Relaxed structures: R-3m CuAlO2(01-12) on P-4m2 AlInP2(100) [zincblende (110)]

4 cells of CuAlO2(01-12) on 3 of AlInP2(100), with [2-1-10] along [001]; the film is strained by +2.0% and +0.3% in the plane and −0.7% along its normal. The learned potential PET-MAD placed the film on the substrate, for up to three pairs of terminations. DFT then relaxed up to 6 Å on each side of the interface, with the rest of the substrate held and the rest of the film rigid, and the same atoms of each slab alone.

The interface (47 Al, 32 Cu, 15 In, 64 O and 30 P atoms), relaxed in r2SCAN+rVV10:
188
Lattice="0 5.688 0 -11.9988 0 0 0 0 51.2" pbc="T T F"
P -10.004 3.938 6.872
P -6.004 3.938 6.872
P -2.005 3.938 6.872
In -8.005 5.266 7.455
In -4.005 5.266 7.455
In -0.006 5.266 7.455
P -8 1.528 9.01
P -4 1.528 9.01
P 0 1.528 9.01
Al -9.998 2.82 8.961
Al -5.999 2.82 8.961
Al -1.999 2.82 8.961
P -9.998 4.105 11.003
P -5.998 4.105 11.003
P -1.999 4.105 11.003
In -11.997 5.67 11.051
In -7.997 5.67 11.051
In -3.997 5.67 11.051
P -7.999 1.55 13.019
P -4 1.55 13.019
P 0 1.55 13.019
Al -9.999 2.844 13.019
Al -5.999 2.844 13.019
Al -2 2.844 13.019
In -7.999 0 15.018
In -4 0 15.018
In 0 0 15.018
P -9.999 4.138 15.018
P -5.999 4.138 15.018
P -2 4.138 15.018
P -7.999 1.55 17.018
P -4 1.55 17.018
P 0 1.55 17.018
Al -9.999 2.844 17.018
Al -5.999 2.844 17.018
Al -2 2.844 17.018
In -7.999 0 19.018
In -4 0 19.018
In 0 0 19.018
P -9.999 4.138 19.018
P -5.999 4.138 19.018
P -2 4.138 19.018
Al -10.003 2.761 20.897
P -7.953 1.557 21.005
P -0.048 1.557 21.015
Al -2.049 2.866 21.045
P -4.009 1.501 21.093
Al -5.959 2.867 21.067
P -9.962 4.285 22.666
In -7.877 5.63 22.953
In -0.017 5.641 22.982
P -2.042 4.171 23.075
In -4.035 0.065 23.242
P -5.954 4.062 23.178
Al -10.03 2.644 24.207
P -8.238 1.438 24.919
P -11.875 1.546 24.934
Al -1.934 2.707 24.939
Al -6.224 2.631 25.148
P -4.038 1.552 25.298
Cu -10.723 2.335 26.667
O -1.598 3.042 26.667
O -6.915 2.983 26.884
O -7.018 5.687 27.141
O -1.193 0.101 27.152
Al -8.126 1.401 27.434
Cu -11.323 0.058 27.505
Cu -5.254 0.037 27.596
Al -2.334 1.492 27.551
Al -8.065 4.318 27.606
Cu -5.236 2.997 27.706
Al -2.21 4.396 27.673
O -9.276 2.888 27.825
O -9.414 5.682 27.914
O -3.46 0.042 28.087
O -3.46 2.94 28.153
O -7.83 1.469 29.336
O -1.83 1.516 29.401
O -7.821 4.284 29.418
O -1.801 4.323 29.464
Al -9.023 0.046 29.822
Al -9.009 2.872 29.83
Al -3.008 0.076 29.912
Cu -6.014 1.468 29.871
Cu -0.017 1.461 29.856
Al -3.005 2.907 29.929
Cu -11.995 4.347 29.909
Cu -5.997 4.324 29.911
O -10.195 1.473 30.304
O -10.182 4.302 30.317
O -4.198 1.48 30.388
O -4.183 4.336 30.397
O -8.589 0.054 31.69
O -2.574 0.063 31.734
O -8.587 2.885 31.699
O -2.578 2.898 31.745
Cu -6.762 0.052 32.206
Cu -0.763 0.052 32.206
Al -9.763 1.476 32.207
Al -3.763 1.476 32.207
Cu -6.762 2.896 32.206
Cu -0.763 2.896 32.206
Al -9.763 4.32 32.207
Al -3.763 4.32 32.207
O -10.939 0.064 32.713
O -4.939 0.064 32.713
O -10.939 2.908 32.713
O -4.939 2.908 32.713
O -9.283 1.469 34.043
O -3.284 1.469 34.043
O -9.283 4.313 34.043
O -3.284 4.313 34.043
Al -10.46 0.054 34.548
Al -4.46 0.054 34.548
Cu -7.459 1.474 34.546
Cu -1.46 1.474 34.546
Al -10.46 2.898 34.548
Al -4.46 2.898 34.548
Cu -7.459 4.318 34.546
Cu -1.46 4.318 34.546
O -11.635 1.486 35.053
O -5.636 1.486 35.053
O -11.635 4.33 35.053
O -5.636 4.33 35.053
O -9.98 0.047 36.384
O -3.981 0.047 36.384
O -9.98 2.891 36.384
O -3.981 2.891 36.384
Cu -8.156 0.052 36.887
Cu -2.157 0.052 36.887
Al -11.156 1.476 36.888
Al -5.157 1.476 36.888
Cu -8.156 2.896 36.887
Cu -2.157 2.896 36.887
Al -11.156 4.32 36.888
Al -5.157 4.32 36.888
O -6.333 0.064 37.394
O -0.333 0.064 37.394
O -6.333 2.908 37.394
O -0.333 2.908 37.394
O -10.677 1.469 38.724
O -4.677 1.469 38.724
O -10.677 4.313 38.724
O -4.677 4.313 38.724
Al -11.853 0.054 39.229
Al -5.854 0.054 39.229
Cu -8.853 1.474 39.227
Cu -2.853 1.474 39.227
Al -11.853 2.898 39.229
Al -5.854 2.898 39.229
Cu -8.853 4.318 39.227
Cu -2.853 4.318 39.227
O -7.031 1.477 39.714
O -1.031 1.477 39.714
O -7.031 4.321 39.714
O -1.031 4.321 39.714
O -11.443 0.053 41.098
O -5.444 0.053 41.098
O -11.443 2.897 41.098
O -5.444 2.897 41.098
Cu -9.633 0.051 41.538
Cu -3.634 0.051 41.538
Cu -9.633 2.895 41.538
Cu -3.634 2.895 41.538
Al -6.617 1.477 41.569
Al -0.618 1.477 41.569
Al -6.617 4.321 41.569
Al -0.618 4.321 41.569
O -7.811 0.054 41.974
O -1.812 0.054 41.974
O -7.811 2.898 41.974
O -1.812 2.898 41.974
O -6.29 1.476 43.508
O -0.29 1.476 43.508
O -6.29 4.32 43.508
O -0.29 4.32 43.508
Al -7.61 0.056 43.81
Al -1.611 0.056 43.81
Al -7.61 2.9 43.81
Al -1.611 2.9 43.81
Cu -10.426 1.474 43.885
Cu -4.427 1.474 43.885
Cu -10.426 4.318 43.885
Cu -4.427 4.318 43.885
O -8.613 1.477 44.333
O -2.613 1.477 44.333
O -8.613 4.321 44.333
O -2.613 4.321 44.333

The strained slab of R-3m CuAlO2(01-12) alone (32 Al, 32 Cu and 64 O atoms), relaxed in r2SCAN+rVV10:
128
Lattice="0 5.688 0 -11.9988 0 0 0 0 30.24" pbc="T T F"
O -7.031 0.059 6.511
O -1.032 0.059 6.511
O -7.031 2.904 6.511
O -1.032 2.904 6.511
Cu -11.22 0.059 6.973
Cu -5.22 0.059 6.973
Al -8.028 1.482 7.039
Al -2.028 1.482 7.039
Cu -11.22 2.903 6.973
Cu -5.22 2.903 6.973
Al -8.028 4.326 7.039
Al -2.028 4.326 7.039
O -9.354 0.06 7.335
O -3.354 0.06 7.335
O -9.354 2.904 7.335
O -3.354 2.904 7.335
O -7.825 1.482 8.864
O -1.825 1.482 8.864
O -7.825 4.326 8.864
O -1.825 4.326 8.864
Al -9.021 0.06 9.269
Al -3.022 0.06 9.269
Cu -6.005 1.482 9.309
Cu -0.005 1.482 9.309
Al -9.021 2.904 9.269
Al -3.022 2.904 9.269
Cu -6.005 4.326 9.309
Cu -0.005 4.326 9.309
O -10.191 1.482 9.741
O -4.192 1.482 9.741
O -10.191 4.327 9.741
O -4.192 4.327 9.741
O -8.6 0.06 11.122
O -2.601 0.06 11.122
O -8.6 2.904 11.122
O -2.601 2.904 11.122
Cu -6.777 0.059 11.607
Cu -0.778 0.059 11.607
Al -9.777 1.483 11.608
Al -3.778 1.483 11.608
Cu -6.777 2.903 11.607
Cu -0.778 2.903 11.607
Al -9.777 4.327 11.608
Al -3.778 4.327 11.608
O -10.953 0.071 12.114
O -4.954 0.071 12.114
O -10.953 2.915 12.114
O -4.954 2.915 12.114
O -9.298 1.476 13.444
O -3.298 1.476 13.444
O -9.298 4.32 13.444
O -3.298 4.32 13.444
Al -10.474 0.061 13.949
Al -4.475 0.061 13.949
Cu -7.474 1.481 13.947
Cu -1.474 1.481 13.947
Al -10.474 2.905 13.949
Al -4.475 2.905 13.949
Cu -7.474 4.325 13.947
Cu -1.474 4.325 13.947
O -11.65 1.493 14.454
O -5.651 1.493 14.454
O -11.65 4.337 14.454
O -5.651 4.337 14.454
O -9.995 0.054 15.785
O -3.995 0.054 15.785
O -9.995 2.898 15.785
O -3.995 2.898 15.785
Cu -8.171 0.059 16.288
Cu -2.171 0.059 16.288
Al -11.171 1.483 16.289
Al -5.172 1.483 16.289
Cu -8.171 2.903 16.288
Cu -2.171 2.903 16.288
Al -11.171 4.327 16.289
Al -5.172 4.327 16.289
O -6.347 0.071 16.795
O -0.348 0.071 16.795
O -6.347 2.915 16.795
O -0.348 2.915 16.795
O -10.691 1.476 18.125
O -4.692 1.476 18.125
O -10.691 4.32 18.125
O -4.692 4.32 18.125
Al -11.868 0.061 18.63
Al -5.869 0.061 18.63
Cu -8.867 1.481 18.628
Cu -2.868 1.481 18.628
Al -11.868 2.905 18.63
Al -5.869 2.905 18.63
Cu -8.867 4.325 18.628
Cu -2.868 4.325 18.628
O -7.045 1.484 19.114
O -1.046 1.484 19.114
O -7.045 4.328 19.114
O -1.046 4.328 19.114
O -11.458 0.06 20.498
O -5.458 0.06 20.498
O -11.458 2.904 20.498
O -5.458 2.904 20.498
Cu -9.648 0.058 20.939
Cu -3.648 0.058 20.939
Cu -9.648 2.902 20.939
Cu -3.648 2.902 20.939
Al -6.632 1.484 20.97
Al -0.632 1.484 20.97
Al -6.632 4.327 20.97
Al -0.632 4.327 20.97
O -7.826 0.061 21.375
O -1.827 0.061 21.375
O -7.826 2.905 21.375
O -1.827 2.905 21.375
O -6.304 1.483 22.909
O -0.305 1.483 22.909
O -6.304 4.327 22.909
O -0.305 4.327 22.909
Al -7.625 0.063 23.21
Al -1.625 0.063 23.21
Al -7.625 2.907 23.21
Al -1.625 2.907 23.21
Cu -10.441 1.48 23.285
Cu -4.442 1.48 23.285
Cu -10.441 4.324 23.285
Cu -4.442 4.324 23.285
O -8.627 1.484 23.733
O -2.628 1.484 23.733
O -8.627 4.328 23.733
O -2.628 4.328 23.733

The interface (47 Al, 32 Cu, 15 In, 64 O and 30 P atoms), relaxed in r2SCAN+rVV10:
188
Lattice="0 5.688 0 -11.9988 0 0 0 0 51.2" pbc="T T F"
P -8.002 1.447 6.778
P -4.002 1.447 6.778
P -0.003 1.447 6.778
Al -10.001 2.474 7.452
Al -6.002 2.474 7.452
Al -2.002 2.474 7.452
In -11.997 0.021 8.903
In -7.998 0.021 8.903
In -3.998 0.021 8.903
P -9.999 4.163 9.071
P -5.999 4.163 9.071
P -2 4.163 9.071
P -7.998 1.526 10.99
P -3.999 1.526 10.99
P 0.001 1.526 10.99
Al -9.998 2.829 11.047
Al -5.998 2.829 11.047
Al -1.999 2.829 11.047
In -7.999 0 13.019
In -4 0 13.019
In 0 0 13.019
P -9.999 4.138 13.019
P -5.999 4.138 13.019
P -2 4.138 13.019
P -7.999 1.55 15.019
P -4 1.55 15.019
P 0 1.55 15.019
Al -9.999 2.844 15.019
Al -5.999 2.844 15.019
Al -2 2.844 15.019
In -7.999 0 17.019
In -4 0 17.019
In 0 0 17.019
P -9.999 4.138 17.019
P -5.999 4.138 17.019
P -2 4.138 17.019
P -7.999 1.55 19.019
P -4 1.55 19.019
P 0 1.55 19.019
Al -9.999 2.844 19.019
Al -5.999 2.844 19.019
Al -2 2.844 19.019
In -3.993 5.611 20.927
In -8.05 0.025 21.046
P -1.949 4.138 20.989
P -6.049 4.157 20.973
In -11.96 0.032 21.075
P -10.005 4.092 21.078
P -4.018 1.615 22.817
Al -1.991 2.818 22.971
Al -6.014 2.859 22.959
P -7.992 1.543 23.104
P -11.995 1.525 23.167
Al -9.997 2.854 23.167
In -4.099 5.449 24.386
In -7.845 5.37 24.812
P -2.188 4.038 24.931
P -5.86 3.896 25.041
In -0.107 5.398 24.984
P -9.965 4.054 25.208
O -7.519 5.578 27.09
O -7.497 2.679 27.224
O -1.357 5.577 27.245
O -1.356 2.638 27.32
Cu -5.611 2.721 27.476
Cu -5.614 5.542 27.536
Al -8.578 4.082 27.649
Al -2.448 4.079 27.598
Cu -11.587 2.642 27.72
Al -8.477 1.293 27.79
Al -2.433 1.275 27.765
Cu -11.589 5.596 27.753
O -3.747 2.669 27.993
O -3.731 5.541 27.96
O -9.777 2.653 28.139
O -9.758 5.557 28.107
O -8.217 4.119 29.51
O -2.23 4.113 29.491
O -8.192 1.254 29.588
O -2.226 1.254 29.575
Al -3.417 2.694 29.938
Cu -6.4 4.11 29.948
Al -3.407 5.516 29.947
Cu -6.378 1.258 29.993
Cu -0.399 1.267 30.031
Al -9.399 2.692 29.993
Cu -0.412 4.102 29.993
Al -9.393 5.523 29.992
O -4.578 1.259 30.42
O -10.587 4.11 30.449
O -4.592 4.108 30.412
O -10.576 1.26 30.458
O -8.985 2.688 31.823
O -2.993 2.689 31.803
O -8.985 5.522 31.827
O -2.993 5.52 31.81
Al -10.167 1.262 32.3
Al -4.167 1.262 32.3
Cu -7.166 2.682 32.299
Cu -1.167 2.682 32.299
Al -10.167 4.106 32.3
Al -4.167 4.106 32.3
Cu -7.166 5.526 32.299
Cu -1.167 5.526 32.299
O -11.342 2.694 32.806
O -5.343 2.694 32.806
O -11.342 5.538 32.806
O -5.343 5.538 32.806
O -9.687 1.255 34.136
O -3.688 1.255 34.136
O -9.687 4.099 34.136
O -3.688 4.099 34.136
Cu -7.863 1.26 34.639
Cu -1.864 1.26 34.639
Al -10.864 2.684 34.641
Al -4.864 2.684 34.641
Cu -7.863 4.104 34.639
Cu -1.864 4.104 34.639
Al -10.864 5.528 34.641
Al -4.864 5.528 34.641
O -6.04 1.272 35.146
O -0.041 1.272 35.146
O -6.04 4.116 35.146
O -0.041 4.116 35.146
O -10.384 2.677 36.477
O -4.384 2.677 36.477
O -10.384 5.521 36.477
O -4.384 5.521 36.477
Al -11.56 1.262 36.981
Al -5.561 1.262 36.981
Cu -8.56 2.682 36.98
Cu -2.56 2.682 36.98
Al -11.56 4.106 36.981
Al -5.561 4.106 36.981
Cu -8.56 5.526 36.98
Cu -2.56 5.526 36.98
O -6.737 2.694 37.487
O -0.737 2.694 37.487
O -6.737 5.538 37.487
O -0.737 5.538 37.487
O -11.081 1.255 38.817
O -5.081 1.255 38.817
O -11.081 4.099 38.817
O -5.081 4.099 38.817
Cu -9.257 1.26 39.32
Cu -3.257 1.26 39.32
Al -6.258 2.684 39.322
Al -0.258 2.684 39.322
Cu -9.257 4.104 39.32
Cu -3.257 4.104 39.32
Al -6.258 5.528 39.322
Al -0.258 5.528 39.322
O -7.435 1.263 39.806
O -1.435 1.263 39.806
O -7.435 4.107 39.806
O -1.435 4.107 39.806
O -11.847 2.683 41.191
O -5.848 2.683 41.191
O -11.847 5.527 41.191
O -5.848 5.527 41.191
Cu -10.037 2.681 41.631
Cu -4.037 2.681 41.631
Cu -10.037 5.525 41.631
Cu -4.037 5.525 41.631
Al -7.021 1.262 41.662
Al -1.022 1.262 41.662
Al -7.021 4.106 41.662
Al -1.022 4.106 41.662
O -8.215 2.684 42.067
O -2.216 2.684 42.067
O -8.215 5.528 42.067
O -2.216 5.528 42.067
O -6.693 1.262 43.601
O -0.694 1.262 43.601
O -6.693 4.106 43.601
O -0.694 4.106 43.601
Al -8.014 2.686 43.902
Al -2.015 2.686 43.902
Al -8.014 5.53 43.902
Al -2.015 5.53 43.902
Cu -10.83 1.259 43.977
Cu -4.831 1.259 43.977
Cu -10.83 4.103 43.977
Cu -4.831 4.103 43.977
O -9.016 1.263 44.425
O -3.017 1.263 44.425
O -9.016 4.107 44.425
O -3.017 4.107 44.425
